Relaxed structures from a DFT study of C2H6 adsorbed on fluorinated wurtzite ZnO(10-10), with 11.9 F per nm²

They can include metastable forms and reference structures, such as a clean host or a free molecule. Learned potentials proposed many of the starting structures, and made any amorphous part.

A slab (C2F32H6O48Zn64), relaxed in r2SCAN+rVV10 with the first 72 atoms held:
152
Lattice="12.9027 0 0 0 10.3924 0 0 0 34" pbc="T T F"
F 0.228 5.084 5
F 6.679 5.086 5.002
F 0.231 10.291 5
F 6.679 10.28 5.001
F 3.348 4.795 5.56
F 9.8 4.792 5.567
F 3.35 9.99 5.565
F 9.803 9.985 5.575
Zn 5.143 0.086 6.165
Zn 11.598 0.092 6.163
Zn 5.142 5.278 6.165
Zn 11.596 5.282 6.166
Zn 1.609 5.006 6.352
Zn 8.059 5.004 6.354
Zn 1.609 10.204 6.354
Zn 8.057 10.197 6.355
O 4.894 1.881 6.752
O 11.345 1.885 6.753
O 4.891 7.072 6.755
O 11.343 7.074 6.755
F 1.657 1.815 6.924
F 8.106 1.809 6.923
F 1.655 7.01 6.924
F 8.105 7.008 6.924
Zn 6.365 2.623 7.646
Zn 12.816 2.628 7.646
O 0.067 4.546 7.565
O 6.515 4.541 7.564
Zn 6.362 7.818 7.645
Zn 12.815 7.821 7.645
O 0.065 9.74 7.562
O 6.511 9.736 7.564
Zn 3.394 2.386 7.68
Zn 9.843 2.387 7.68
Zn 3.392 7.582 7.68
Zn 9.842 7.583 7.68
F 2.96 4.326 7.984
F 9.396 4.321 7.989
F 2.952 9.521 7.987
F 9.393 9.515 7.994
Zn 0.012 5.168 9.414
Zn 6.463 5.165 9.413
Zn 0.011 10.362 9.412
Zn 6.462 10.361 9.413
O 0.015 1.943 9.505
O 6.466 1.941 9.506
O 0.015 7.141 9.506
O 6.466 7.138 9.506
O 3.229 1.921 9.574
O 9.68 1.92 9.573
O 3.228 7.118 9.574
O 9.68 7.115 9.574
Zn 3.212 5.186 9.766
Zn 9.664 5.185 9.766
Zn 3.213 10.382 9.767
Zn 9.664 10.382 9.767
Zn 1.595 2.583 10.441
Zn 4.875 2.57 10.447
Zn 8.046 2.583 10.441
Zn 11.327 2.569 10.447
Zn 1.595 7.781 10.441
Zn 4.876 7.765 10.447
Zn 8.047 7.78 10.441
Zn 11.326 7.766 10.447
O 1.552 4.545 10.519
O 4.884 4.542 10.481
O 8.002 4.544 10.52
O 11.336 4.541 10.481
O 1.551 9.742 10.519
O 4.884 9.737 10.481
O 8.002 9.741 10.52
O 11.336 9.738 10.481
O 1.551 1.962 12.309
O 4.893 1.954 12.344
O 8.004 1.961 12.311
O 11.345 1.957 12.345
Zn 4.905 5.175 12.347
Zn 11.354 5.173 12.349
O 4.892 7.15 12.344
O 11.345 7.149 12.344
O 1.55 7.16 12.31
O 7.999 7.155 12.308
Zn 4.899 10.371 12.346
Zn 11.359 10.374 12.345
Zn 1.571 5.197 12.375
Zn 8.022 5.192 12.378
Zn 1.569 10.391 12.376
Zn 8.017 10.39 12.375
Zn 9.666 7.796 13.045
Zn 3.216 2.602 13.05
Zn 9.668 2.599 13.058
Zn 3.216 7.796 13.053
O 3.235 4.539 13.211
O 9.687 4.537 13.216
O 3.233 9.734 13.213
O 9.689 9.734 13.196
O 6.46 4.548 13.336
O 0.012 4.552 13.336
O 0.01 9.749 13.336
O 6.455 9.743 13.329
Zn 0.018 2.582 13.424
Zn 6.468 2.578 13.423
Zn 0.015 7.778 13.425
Zn 6.467 7.773 13.426
F 2.961 1.746 14.832
F 9.414 1.735 14.839
F 2.964 6.937 14.834
F 9.396 6.939 14.822
Zn 3.397 4.991 15.107
Zn 9.848 5.001 15.113
Zn 3.394 10.192 15.107
Zn 9.851 10.181 15.09
Zn 6.355 0.041 15.182
Zn 12.813 0.041 15.192
Zn 6.357 5.229 15.193
Zn 12.819 5.248 15.188
O 0.07 1.958 15.272
O 6.524 1.955 15.273
O 6.511 7.146 15.274
O 0.073 7.163 15.275
F 8.106 9.582 15.809
F 1.664 4.422 15.884
F 8.114 4.425 15.884
F 1.663 9.626 15.889
O 4.877 4.482 16.066
O 11.338 4.502 16.06
O 4.878 9.693 16.066
O 11.328 9.685 16.057
Zn 1.615 2.425 16.473
Zn 8.066 2.425 16.478
Zn 1.617 7.626 16.473
Zn 8.066 7.614 16.473
Zn 5.143 2.693 16.662
Zn 11.602 2.714 16.655
Zn 5.144 7.901 16.656
Zn 11.596 7.909 16.681
F 9.808 7.362 17.249
F 3.351 2.202 17.263
F 9.807 2.261 17.263
F 3.353 7.414 17.262
F 0.232 2.522 17.826
F 6.682 2.52 17.828
F 0.239 7.722 17.832
F 6.686 7.736 17.823
H 9.058 10.005 17.981
H 11.267 0.37 18.884
H 11.106 9.025 19.147
C 9.208 10.086 19.061
H 8.778 0.646 19.376
C 10.687 10.001 19.408
H 8.634 9.286 19.531
H 10.852 10.139 20.477

A slab (C2F32H6O48Zn64), relaxed in r2SCAN+rVV10 with the first 72 atoms held:
152
Lattice="12.9027 0 0 0 10.3924 0 0 0 34" pbc="T T F"
F 0.228 5.084 5
F 6.679 5.086 5.002
F 0.231 10.291 5
F 6.679 10.28 5.001
F 3.348 4.795 5.56
F 9.8 4.792 5.567
F 3.35 9.99 5.565
F 9.803 9.985 5.575
Zn 5.143 0.086 6.165
Zn 11.598 0.092 6.163
Zn 5.142 5.278 6.165
Zn 11.596 5.282 6.166
Zn 1.609 5.006 6.352
Zn 8.059 5.004 6.354
Zn 1.609 10.204 6.354
Zn 8.057 10.197 6.355
O 4.894 1.881 6.752
O 11.345 1.885 6.753
O 4.891 7.072 6.755
O 11.343 7.074 6.755
F 1.657 1.815 6.924
F 8.106 1.809 6.923
F 1.655 7.01 6.924
F 8.105 7.008 6.924
Zn 6.365 2.623 7.646
Zn 12.816 2.628 7.646
O 0.067 4.546 7.565
O 6.515 4.541 7.564
Zn 6.362 7.818 7.645
Zn 12.815 7.821 7.645
O 0.065 9.74 7.562
O 6.511 9.736 7.564
Zn 3.394 2.386 7.68
Zn 9.843 2.387 7.68
Zn 3.392 7.582 7.68
Zn 9.842 7.583 7.68
F 2.96 4.326 7.984
F 9.396 4.321 7.989
F 2.952 9.521 7.987
F 9.393 9.515 7.994
Zn 0.012 5.168 9.414
Zn 6.463 5.165 9.413
Zn 0.011 10.362 9.412
Zn 6.462 10.361 9.413
O 0.015 1.943 9.505
O 6.466 1.941 9.506
O 0.015 7.141 9.506
O 6.466 7.138 9.506
O 3.229 1.921 9.574
O 9.68 1.92 9.573
O 3.228 7.118 9.574
O 9.68 7.115 9.574
Zn 3.212 5.186 9.766
Zn 9.664 5.185 9.766
Zn 3.213 10.382 9.767
Zn 9.664 10.382 9.767
Zn 1.595 2.583 10.441
Zn 4.875 2.57 10.447
Zn 8.046 2.583 10.441
Zn 11.327 2.569 10.447
Zn 1.595 7.781 10.441
Zn 4.876 7.765 10.447
Zn 8.047 7.78 10.441
Zn 11.326 7.766 10.447
O 1.552 4.545 10.519
O 4.884 4.542 10.481
O 8.002 4.544 10.52
O 11.336 4.541 10.481
O 1.551 9.742 10.519
O 4.884 9.737 10.481
O 8.002 9.741 10.52
O 11.336 9.738 10.481
O 1.55 1.964 12.309
O 4.893 1.953 12.343
O 7.997 1.958 12.305
O 11.345 1.952 12.341
Zn 4.905 5.177 12.347
Zn 11.359 5.179 12.345
O 1.551 7.157 12.31
O 4.897 7.152 12.349
O 8 7.159 12.314
O 11.342 7.153 12.345
Zn 4.908 10.369 12.347
Zn 11.352 10.368 12.349
Zn 1.565 0.001 12.371
Zn 1.57 5.194 12.377
Zn 8.018 5.197 12.375
Zn 8.021 10.386 12.379
Zn 3.217 2.604 13.045
Zn 9.665 2.606 13.033
Zn 3.217 7.798 13.05
Zn 9.666 7.794 13.063
O 3.236 4.541 13.213
O 9.689 4.542 13.201
O 3.231 9.737 13.199
O 9.687 9.732 13.214
O 0.009 4.551 13.338
O 6.46 4.552 13.339
O 0.009 9.744 13.332
O 6.46 9.738 13.336
Zn 0.015 2.58 13.421
Zn 6.468 2.58 13.424
Zn 0.015 7.774 13.422
Zn 6.47 7.768 13.441
F 9.392 1.746 14.801
F 2.95 1.76 14.83
F 2.964 6.941 14.834
F 9.407 6.932 14.842
Zn 3.403 4.993 15.109
Zn 9.851 4.991 15.097
Zn 3.377 10.207 15.088
Zn 9.848 10.205 15.11
Zn 6.356 0.037 15.189
Zn 12.814 0.042 15.184
Zn 6.368 5.229 15.199
Zn 12.807 5.227 15.197
O 0.073 1.958 15.269
O 6.513 1.953 15.27
O 0.063 7.145 15.27
O 6.518 7.147 15.301
F 8.123 4.377 15.841
F 1.665 4.431 15.886
F 1.657 9.614 15.878
F 8.115 9.631 15.871
O 4.856 9.708 16.046
O 4.883 4.491 16.073
O 11.324 4.474 16.067
O 11.334 9.691 16.057
Zn 1.615 2.434 16.474
Zn 8.075 2.401 16.466
Zn 1.608 7.618 16.468
Zn 8.049 7.642 16.512
Zn 5.117 7.923 16.649
Zn 5.149 2.696 16.657
Zn 11.591 2.682 16.657
Zn 11.594 7.904 16.652
F 9.822 2.081 17.215
F 3.353 2.216 17.261
F 3.342 7.407 17.265
F 9.801 7.436 17.267
F 0.231 2.536 17.823
F 6.697 2.525 17.821
F 0.226 7.723 17.821
F 6.655 7.942 17.819
H 7.475 5.328 18.118
H 9.926 4.784 18.401
H 8.942 3.503 19.126
C 7.974 5.447 19.087
C 9.204 4.56 19.192
H 8.225 6.5 19.213
H 7.228 5.195 19.843
H 9.714 4.71 20.145

A slab (C2F32H6O48Zn64), relaxed in r2SCAN+rVV10 with the first 72 atoms held:
152
Lattice="12.9027 0 0 0 10.3924 0 0 0 34" pbc="T T F"
F 0.228 5.084 5
F 6.679 5.086 5.002
F 0.231 10.291 5
F 6.679 10.28 5.001
F 3.348 4.795 5.56
F 9.8 4.792 5.567
F 3.35 9.99 5.565
F 9.803 9.985 5.575
Zn 5.143 0.086 6.165
Zn 11.598 0.092 6.163
Zn 5.142 5.278 6.165
Zn 11.596 5.282 6.166
Zn 1.609 5.006 6.352
Zn 8.059 5.004 6.354
Zn 1.609 10.204 6.354
Zn 8.057 10.197 6.355
O 4.894 1.881 6.752
O 11.345 1.885 6.753
O 4.891 7.072 6.755
O 11.343 7.074 6.755
F 1.657 1.815 6.924
F 8.106 1.809 6.923
F 1.655 7.01 6.924
F 8.105 7.008 6.924
Zn 6.365 2.623 7.646
Zn 12.816 2.628 7.646
O 0.067 4.546 7.565
O 6.515 4.541 7.564
Zn 6.362 7.818 7.645
Zn 12.815 7.821 7.645
O 0.065 9.74 7.562
O 6.511 9.736 7.564
Zn 3.394 2.386 7.68
Zn 9.843 2.387 7.68
Zn 3.392 7.582 7.68
Zn 9.842 7.583 7.68
F 2.96 4.326 7.984
F 9.396 4.321 7.989
F 2.952 9.521 7.987
F 9.393 9.515 7.994
Zn 0.012 5.168 9.414
Zn 6.463 5.165 9.413
Zn 0.011 10.362 9.412
Zn 6.462 10.361 9.413
O 0.015 1.943 9.505
O 6.466 1.941 9.506
O 0.015 7.141 9.506
O 6.466 7.138 9.506
O 3.229 1.921 9.574
O 9.68 1.92 9.573
O 3.228 7.118 9.574
O 9.68 7.115 9.574
Zn 3.212 5.186 9.766
Zn 9.664 5.185 9.766
Zn 3.213 10.382 9.767
Zn 9.664 10.382 9.767
Zn 1.595 2.583 10.441
Zn 4.875 2.57 10.447
Zn 8.046 2.583 10.441
Zn 11.327 2.569 10.447
Zn 1.595 7.781 10.441
Zn 4.876 7.765 10.447
Zn 8.047 7.78 10.441
Zn 11.326 7.766 10.447
O 1.552 4.545 10.519
O 4.884 4.542 10.481
O 8.002 4.544 10.52
O 11.336 4.541 10.481
O 1.551 9.742 10.519
O 4.884 9.737 10.481
O 8.002 9.741 10.52
O 11.336 9.738 10.481
O 1.551 1.962 12.309
O 4.893 1.954 12.344
O 8.003 1.961 12.311
O 11.345 1.957 12.345
Zn 4.905 5.176 12.347
Zn 11.354 5.173 12.349
O 11.345 7.149 12.344
O 1.55 7.16 12.31
O 4.892 7.15 12.344
O 7.999 7.156 12.308
Zn 4.899 10.371 12.345
Zn 11.359 10.375 12.345
Zn 1.571 5.197 12.374
Zn 8.022 5.192 12.378
Zn 1.569 10.391 12.376
Zn 8.017 10.39 12.375
Zn 3.216 2.602 13.05
Zn 9.666 7.796 13.045
Zn 9.667 2.599 13.058
Zn 3.217 7.796 13.052
O 3.235 4.54 13.211
O 9.687 4.537 13.216
O 3.232 9.734 13.213
O 9.689 9.734 13.195
O 6.46 4.548 13.336
O 0.012 4.552 13.335
O 0.01 9.749 13.337
O 6.455 9.744 13.328
Zn 0.017 2.582 13.424
Zn 6.468 2.579 13.423
Zn 0.015 7.779 13.425
Zn 6.468 7.773 13.427
F 2.961 1.747 14.832
F 9.414 1.735 14.839
F 2.964 6.938 14.834
F 9.399 6.941 14.823
Zn 3.397 4.991 15.107
Zn 9.848 5.002 15.113
Zn 3.394 10.193 15.107
Zn 9.851 10.181 15.089
Zn 6.354 0.041 15.181
Zn 12.811 0.041 15.193
Zn 6.358 5.229 15.193
Zn 12.82 5.248 15.187
O 0.07 1.958 15.272
O 6.524 1.956 15.273
O 6.511 7.146 15.274
O 0.073 7.163 15.275
F 8.105 9.581 15.807
F 1.664 4.422 15.884
F 8.114 4.425 15.883
F 1.662 9.628 15.89
O 4.877 4.482 16.066
O 11.339 4.505 16.061
O 4.877 9.694 16.066
O 11.327 9.684 16.057
Zn 1.616 2.424 16.473
Zn 8.066 2.426 16.478
Zn 1.616 7.627 16.473
Zn 8.066 7.615 16.474
Zn 5.143 2.693 16.662
Zn 11.603 2.717 16.654
Zn 5.144 7.902 16.656
Zn 11.595 7.906 16.679
F 3.351 2.203 17.264
F 9.807 2.266 17.263
F 3.353 7.415 17.262
F 9.808 7.362 17.25
F 0.232 2.524 17.826
F 6.682 2.521 17.829
F 0.237 7.724 17.832
F 6.686 7.738 17.824
H 9.073 10.03 17.961
H 11.245 0.41 18.94
C 9.194 10.088 19.046
H 11.107 9.056 19.15
H 8.741 0.634 19.372
C 10.664 10.016 19.428
H 8.62 9.269 19.483
H 10.8 10.127 20.505
